Relaxed point defects in YVO4 (I41/a)

Each is one defect in a periodic cell, named by the atoms that it adds and removes. Nearby atoms may have rearranged, and its site needn't be the most stable one. Unless it was free, the lattice is the bulk crystal's, which may come from another functional.

Nb in place of one V atom (NbO112V27Y28), relaxed in r2SCAN:
168
Lattice="0 -5.0279 -11.2035 -2.514 12.5698 -5.6017 12.5698 -2.514 5.6017" pbc="T T T"
O -0.735 5.004 -14.503
O 1.786 4.995 -13.521
O -1.764 7.557 -13.512
Y -0.002 -1.254 -12.6
Y 0.007 3.755 -12.615
V 2.535 6.272 -12.624
O 3.796 0.524 -11.696
O 1.24 1.982 -11.698
O -1.218 5.518 -11.716
O 3.808 5.543 -11.706
O 1.278 7.006 -11.704
O -1.111 7.988 -10.756
O 3.787 -1.99 -10.7
O 1.236 -0.522 -10.699
O -1.229 3.024 -10.714
O 3.804 3.028 -10.711
O 8.823 3.044 -10.713
O 1.253 4.484 -10.724
O 6.267 4.506 -10.707
Y 0 -3.763 -9.787
V 2.512 -1.256 -9.79
V 7.544 -1.255 -9.8
Y 0.003 1.249 -9.8
Y 5.038 1.256 -9.807
V 2.524 3.758 -9.806
V 7.546 3.775 -9.802
Y 0.036 6.253 -9.816
Y 5.025 6.286 -9.812
O 3.26 -5.012 -8.893
O 1.783 -2.532 -8.877
O 6.811 -2.531 -8.892
O 3.253 0.026 -8.894
O 8.281 0.026 -8.897
O 1.781 2.486 -8.897
O 6.811 2.492 -8.902
O 3.243 5.047 -8.905
O 8.274 5.051 -8.887
O 1.771 7.528 -8.896
O -1.709 10.202 -8.849
O -0.796 7.583 -7.972
O 5.779 -5.009 -7.92
O 4.307 -2.531 -7.912
O 9.322 -2.531 -7.909
O 0.747 -0.007 -7.889
O 5.768 0.025 -7.91
O 10.788 0.024 -7.916
O -0.726 2.487 -7.909
O 4.292 2.492 -7.915
O 9.313 2.524 -7.896
O 5.748 5.047 -7.917
O 0.737 5.052 -7.899
O 4.28 7.52 -7.922
O 0.762 10.091 -7.894
V 10.054 -6.28 -6.997
Y 2.542 -3.781 -7
Y 7.544 -3.766 -7.001
V -0.017 -1.264 -6.981
V 5.033 -1.251 -7.003
V 10.057 -1.254 -7.004
Y 2.511 1.259 -7.002
Y 7.548 1.258 -7.005
V 0.001 3.767 -7.001
V 5.023 3.769 -7.006
V 10.075 3.779 -6.985
Y 2.512 6.285 -7.006
Y 7.514 6.296 -7.004
V -0.012 8.816 -7.022
V 5.006 8.809 -7.022
O 11.332 -7.003 -6.082
O 8.779 -5.544 -6.092
O 6.312 -1.982 -6.096
O 11.335 -1.99 -6.099
O 3.746 -0.518 -6.106
O 8.78 -0.519 -6.098
O 1.277 3.034 -6.094
O 6.311 3.035 -6.109
O 3.743 4.498 -6.101
O 1.246 8.051 -6.116
O 6.263 8.074 -6.102
O -1.274 9.548 -6.093
O 3.732 9.535 -6.102
O 1.216 -2.05 -6.032
O 8.841 4.566 -6.036
O 8.652 7.092 -5.155
O 6.311 -4.502 -5.111
O 11.333 -4.5 -5.103
O 3.771 -3.022 -5.111
O 8.78 -3.031 -5.111
O 1.27 0.518 -5.109
O 6.31 0.529 -5.107
O 3.745 1.99 -5.107
O 8.789 1.998 -5.117
O 1.275 5.547 -5.11
O 6.28 5.535 -5.113
O -1.282 7.02 -5.119
O 3.738 7.015 -5.11
O 1.279 10.577 -5.106
O -1.273 12.058 -5.102
V 5.035 -3.768 -4.199
V 10.054 -3.766 -4.2
Y 7.545 -1.253 -4.202
Y 2.538 -1.224 -4.19
V -0.004 1.263 -4.202
V 5.027 1.26 -4.204
V 10.063 1.252 -4.21
Y 7.517 3.74 -4.193
Y 2.507 3.771 -4.198
V -0.006 6.285 -4.211
V 5.017 6.281 -4.201
Nb 10.057 6.285 -4.203
Y 2.508 8.794 -4.211
Y 7.507 8.827 -4.212
V 0.003 11.313 -4.199
O 9.311 -5.043 -3.297
O 5.772 -2.491 -3.293
O 10.792 -2.487 -3.298
O 4.303 -0.011 -3.286
O 9.325 -0.022 -3.301
O 0.728 2.542 -3.293
O 5.749 2.531 -3.286
O 10.807 2.514 -3.295
O -0.738 5.011 -3.297
O 4.28 5.007 -3.293
O 0.733 7.56 -3.305
O 5.765 7.554 -3.294
O 4.296 10.029 -3.3
O 9.246 4.886 -3.247
O 8.335 7.503 -2.367
O 11.821 -5.039 -2.306
O 8.276 -2.485 -2.313
O 1.786 0.02 -2.298
O 6.809 -0.03 -2.301
O 3.243 2.55 -2.297
O 8.269 2.501 -2.305
O 1.775 5.005 -2.305
O 6.776 4.993 -2.293
O 3.247 7.561 -2.31
O 6.806 10.029 -2.292
Y 5.03 -1.249 -1.393
Y 10.052 -1.245 -1.406
V 7.534 1.245 -1.385
V 2.517 1.278 -1.378
Y 10.046 3.747 -1.401
Y 5.018 3.77 -1.391
V 2.517 6.281 -1.403
V 7.551 6.267 -1.42
Y 5.031 8.792 -1.403
Y 10.064 8.828 -1.396
O 11.277 -3.004 -0.507
O 3.796 0.53 -0.484
O 8.82 0.521 -0.482
O 1.231 2.006 -0.475
O 6.256 1.993 -0.487
O 11.293 1.983 -0.49
O 8.813 5.541 -0.49
O 6.293 7.029 -0.512
O 8.806 -1.978 0.485
O 6.262 -0.518 0.496
O 11.289 -0.515 0.494
O 8.817 3.031 0.497
O 6.263 4.505 0.501
V 7.537 -1.25 1.405
Y 5.032 1.261 1.401
Y 10.056 1.256 1.407
Y 10.055 6.292 1.395
O 11.818 -2.512 2.313
O 8.281 0.021 2.313
O 10.787 0.027 3.302

Nb in place of one V atom (NbO112V27Y28, charge +2), relaxed in r2SCAN:
168
Lattice="0 -5.0279 -11.2035 -2.514 12.5698 -5.6017 12.5698 -2.514 5.6017" pbc="T T T"
O -0.719 4.989 -14.531
O 1.792 4.967 -13.532
O -1.73 7.539 -13.534
V 2.574 6.24 -12.652
Y 0.007 -1.252 -12.577
Y 0.012 3.726 -12.633
Y 5.027 3.737 -12.589
O 3.804 0.509 -11.694
O 1.234 1.952 -11.693
O -1.235 5.47 -11.744
O 3.835 5.524 -11.712
O 1.337 6.96 -11.707
O -0.949 7.855 -10.847
O 3.785 -2.002 -10.69
O 1.228 -0.53 -10.661
O -1.223 3.043 -10.673
O 3.812 3.005 -10.695
O 8.84 3.029 -10.711
O 1.265 4.426 -10.741
O 6.277 4.497 -10.72
Y 0.086 6.143 -9.851
Y 0.013 -3.765 -9.763
V 2.511 -1.275 -9.772
Y -0.018 1.235 -9.79
Y 5.044 1.228 -9.808
V 2.526 3.721 -9.797
V 7.55 3.759 -9.813
Y 5.013 6.278 -9.818
Nb -2.025 8.954 -9.842
O 3.307 -5.031 -8.902
O 6.828 -2.534 -8.886
O 3.239 0.012 -8.883
O 8.292 0.03 -8.929
O 1.755 2.467 -8.881
O 6.802 2.49 -8.904
O 8.273 5.042 -8.898
O 3.197 5.051 -8.913
O 1.663 7.561 -8.853
O 1.773 -2.526 -8.81
O -1.569 10.393 -8.804
O -1.145 7.786 -8.21
O 9.329 2.48 -7.959
O 5.807 -5.018 -7.927
O 4.337 -2.541 -7.926
O 9.324 -2.539 -7.9
O 5.779 0.015 -7.92
O 10.794 0.009 -7.922
O -0.737 2.482 -7.884
O 4.266 2.477 -7.93
O 5.721 5.024 -7.946
O 0.679 5.066 -7.868
O 4.272 7.51 -7.912
O 0.801 10.131 -7.878
O 0.72 -0.08 -7.807
Y 2.632 -3.836 -7.053
V -0.053 8.855 -7.123
V 10.044 -6.258 -6.968
Y 7.542 -3.761 -6.984
V 5.046 -1.259 -7.015
V 10.061 -1.26 -7.001
Y 7.565 1.246 -7.039
Y 2.506 1.25 -7.004
V 0.002 3.741 -6.971
V 10.084 3.741 -7.049
V 4.992 3.751 -7.024
Y 7.455 6.213 -7.043
Y 2.499 6.279 -7.014
V 5.023 8.775 -6.995
V -0.025 -1.33 -6.901
O 8.8 4.484 -6.153
O 1.113 8.018 -6.195
O 11.321 -6.982 -6.054
O 8.779 -5.517 -6.058
O 6.31 -1.978 -6.091
O 11.333 -1.99 -6.079
O 3.732 -0.529 -6.134
O 8.785 -0.522 -6.098
O 1.277 3.008 -6.075
O 6.274 3.004 -6.122
O 3.716 4.471 -6.118
O 6.299 8.047 -6.074
O 3.732 9.496 -6.093
O -1.24 9.577 -6.133
O 1.089 -2.264 -5.827
O 6.235 5.507 -5.163
O -1.274 7.013 -5.152
O 6.268 -4.506 -5.078
O 3.753 -3.003 -5.094
O 8.773 -3.027 -5.084
O 1.245 0.456 -5.13
O 6.317 0.53 -5.122
O 3.726 1.953 -5.086
O 8.765 1.982 -5.135
O 1.278 5.538 -5.115
O 3.722 7.001 -5.111
O 1.299 10.559 -5.117
O -1.244 12.068 -5.099
O 11.342 -4.488 -5.049
O 8.632 6.782 -4.846
Y 7.463 3.724 -4.292
V 5.003 -3.763 -4.173
V 10.043 -3.766 -4.171
Y 7.555 -1.25 -4.2
Y 2.671 -1.07 -4.17
V 0.002 1.252 -4.199
V 5.061 1.283 -4.212
V 10.052 1.283 -4.21
Y 2.509 3.77 -4.182
V -0.005 6.269 -4.219
V 5.009 6.275 -4.211
Y 2.503 8.785 -4.203
V 0.03 11.301 -4.208
Y 7.456 8.861 -4.103
O 8.743 5.691 -3.85
O 9.31 -5.052 -3.272
O 5.759 -2.476 -3.297
O 9.336 0.015 -3.282
O 0.726 2.537 -3.307
O 5.769 2.567 -3.306
O 10.747 2.625 -3.328
O -0.735 5.01 -3.292
O 4.293 5.003 -3.298
O 0.733 7.548 -3.327
O 5.772 7.532 -3.285
O 4.289 10.011 -3.291
O 10.783 -2.499 -3.243
O 4.384 0.025 -3.246
O 8.259 -2.495 -2.283
O 6.853 0.008 -2.316
O 1.831 0.099 -2.294
O 3.266 2.579 -2.273
O 8.293 2.617 -2.333
O 1.778 4.992 -2.3
O 6.835 5.015 -2.325
O 3.245 7.544 -2.31
O 8.297 7.68 -2.252
O 6.769 10.073 -2.277
O 11.806 -5.11 -2.192
Y 10.031 -1.265 -1.389
Y 5.093 -1.234 -1.366
V 7.58 1.297 -1.43
Y 5.054 3.792 -1.391
V 2.52 6.266 -1.397
V 7.572 6.316 -1.443
Y 10.069 8.914 -1.354
V 2.556 1.318 -1.332
Y 10.094 3.669 -1.323
O 8.892 5.54 -0.622
O 3.84 0.529 -0.472
O 8.849 0.555 -0.517
O 6.3 1.997 -0.508
O 6.3 6.992 -0.488
O 11.252 -3.18 -0.402
O 1.241 2.02 -0.44
O 11.297 1.953 -0.448
O 8.808 -1.974 0.505
O 11.284 -0.565 0.485
O 6.289 -0.526 0.502
O 8.842 3.024 0.502
O 6.285 4.489 0.49
V 7.538 -1.256 1.438
Y 10.059 1.236 1.434
Y 5.069 1.258 1.39
V 7.556 3.761 1.401
Y 10.071 6.278 1.367
O 11.811 -2.489 2.344
O 8.29 0.023 2.327
O 10.79 0.04 3.333
